Relaxed point defects in Ba2TlNbO6 (Fm-3m)

Each is one defect in a periodic cell, named by the atoms that it adds and removes. Nearby atoms may have rearranged, and its site needn't be the most stable one. Unless it was free, the lattice is the bulk crystal's, which may come from another functional.

One O vacancy (Ba12Nb6O35Tl6), relaxed in HSE06:
59
Lattice="8.3995 4.1997 -4.1997 12.5992 -4.1997 -8.3995 0 8.3995 -8.3995" pbc="T T T"
O 16.627 6.106 -16.798
Tl 16.825 8.374 -16.81
O 14.525 8.306 -16.692
O 16.368 4.205 -14.9
O 12.389 8.43 -14.835
Ba 10.571 6.235 -14.72
Ba 14.732 6.426 -14.61
O 12.706 4.168 -14.497
O 10.635 4.284 -12.691
O 16.931 1.983 -12.618
O 12.454 2.198 -12.567
Nb 12.643 4.214 -12.586
Tl 16.792 4.206 -12.638
O 12.748 6.165 -12.56
O 8.242 6.386 -12.587
Nb 8.443 8.386 -12.614
O 8.507 10.298 -12.568
O 14.591 4.032 -12.39
O 10.391 8.19 -12.431
O 16.708 -0.002 -10.618
O 12.442 4.187 -10.585
Ba 6.382 6.28 -10.594
O 8.255 8.368 -10.598
Ba 6.521 10.623 -10.623
Ba 14.733 2.109 -10.47
Ba 10.582 2.195 -10.48
Ba 10.533 6.271 -10.509
O 12.695 0.011 -10.39
O 8.477 4.178 -10.415
O 4.027 8.398 -10.306
O 10.559 0.23 -8.608
O 6.359 4.408 -8.629
Tl 0.722 8.456 -8.456
O 12.34 -1.892 -8.385
Nb 12.594 -0.011 -8.42
O 12.677 2.016 -8.378
O 8.189 2.236 -8.43
Tl 4.193 4.239 -8.406
Nb 8.394 4.22 -8.389
O 8.495 6.19 -8.41
O 3.769 6.501 -8.405
Nb 4.298 8.378 -8.378
O 10.325 4.093 -8.306
O 6.117 8.241 -8.241
O 8.14 4.185 -6.508
Ba 10.532 2.011 -6.426
O 8.549 -0.039 -6.165
Ba 6.371 2.12 -6.235
O 4.331 4.219 -6.183
Ba 2.125 6.216 -6.216
Ba 6.423 6.197 -6.197
O 6.436 0.092 -4.284
O 2.251 4.28 -4.28
Tl 4.226 0.011 -4.175
O 4.108 2.218 -4.197
Tl 0.055 4.21 -4.21
Nb 4.299 4.211 -4.211
O 6.174 4.098 -4.098
Ba 2.211 2.24 -2.24
